Relaxed structures: PbI2 on SnS2

In the stack, the two sheets are strained by up to about 3% to share a cell.

The stack (I24Pb12S38Sn19), relaxed in r2SCAN+rVV10:
93
Lattice="15.8747 0 0 -7.9373 13.7479 0 0 0 24.2632" pbc="T T F"
S 4.178 0.484 7.003
S 10.443 1.21 7.005
S 0.84 1.925 7
S 7.103 2.654 7.009
S 13.367 3.373 6.994
S 3.766 4.096 7.001
S 10.022 4.822 7.001
S 0.424 5.541 6.976
S 6.683 6.268 7.006
S -2.93 6.99 6.974
S 3.349 7.719 6.985
S 9.601 8.439 6.998
S 0.002 9.17 6.964
S 6.267 9.89 7.004
S -3.348 10.614 6.981
S 2.926 11.344 6.99
S -6.686 12.058 7.004
S -0.418 12.792 6.99
S 5.849 13.508 7.006
Sn -0.834 7.237 8.429
Sn 2.086 9.408 8.444
Sn -1.255 10.851 8.441
Sn 0.001 0 8.479
Sn 6.266 0.722 8.475
Sn 12.533 1.449 8.477
Sn 2.926 2.171 8.477
Sn 9.191 2.894 8.481
Sn -0.415 3.619 8.458
Sn 5.849 4.342 8.481
Sn 12.118 5.066 8.46
Sn 2.506 5.792 8.455
Sn 8.774 6.511 8.477
Sn 5.428 7.96 8.472
Sn -4.175 8.679 8.452
Sn 8.354 10.127 8.478
Sn 5.01 11.579 8.473
Sn -4.595 12.298 8.468
Sn 1.668 13.024 8.469
S 14.628 1.698 9.946
S 11.288 3.142 9.947
S 1.671 3.874 9.934
S -1.658 5.318 9.916
S 4.584 6.039 9.944
S 10.877 6.752 9.935
S 1.244 7.487 9.908
S -2.081 8.916 9.905
S 4.162 9.651 9.935
S -5.421 10.358 9.938
S 0.822 11.086 9.919
S -2.508 12.526 9.933
S 3.753 13.265 9.947
S 2.092 0.24 9.95
S 8.351 0.958 9.951
S 5.014 2.412 9.954
S 7.942 4.583 9.956
S 7.518 8.197 9.952
S 7.1 11.817 9.952
I 5.605 0.185 13.501
I 13.54 0.166 13.491
I 1.631 2.447 13.5
I 9.567 2.463 13.493
I -2.353 4.739 13.521
I 5.608 4.744 13.494
I 1.645 7.03 13.532
I 9.555 7.047 13.503
I -2.343 9.349 13.535
I 5.615 9.333 13.498
I -6.311 11.637 13.495
I 1.651 11.637 13.517
Pb 0.309 0.167 15.376
Pb 8.249 0.176 15.378
Pb 4.28 2.458 15.375
Pb 12.214 2.458 15.378
Pb 0.312 4.744 15.385
Pb 8.244 4.751 15.374
Pb -3.667 7.042 15.386
Pb 4.284 7.042 15.38
Pb 0.313 9.338 15.391
Pb 8.242 9.336 15.377
Pb -3.664 11.631 15.382
Pb 4.283 11.63 15.379
I 2.954 0.174 17.256
I 10.891 0.165 17.256
I -1.016 2.461 17.256
I 6.923 2.461 17.255
I 2.954 4.755 17.254
I 10.893 4.751 17.254
I -1.013 7.044 17.252
I 6.928 7.043 17.255
I -4.979 9.336 17.254
I 2.957 9.333 17.254
I -1.014 11.626 17.253
I 6.926 11.626 17.257
